Relaxed crystal structures

Zn2SiTe4 (I-42m), relaxed in HSE06:
{"group": "I-42m", "cell": {"a": 6.204, "c": 11.23}, "sites": [["Zn", "4d", 0, 0.5, 0.25], ["Si", "2a", 0, 0, 0], ["Te", "8i", 0.2533, 0.2533, 0.3855]]}

Zn2SiTe4 (I-4), relaxed in HSE06:
{"group": "I-4", "cell": {"a": 5.907, "c": 11.963}, "sites": [["Si", "2a", 0, 0, 0], ["Zn", "2b", 0, 0, 0.5], ["Zn", "2c", 0, 0.5, 0.25], ["Te", "8g", 0.2558, 0.2195, 0.1303]]}
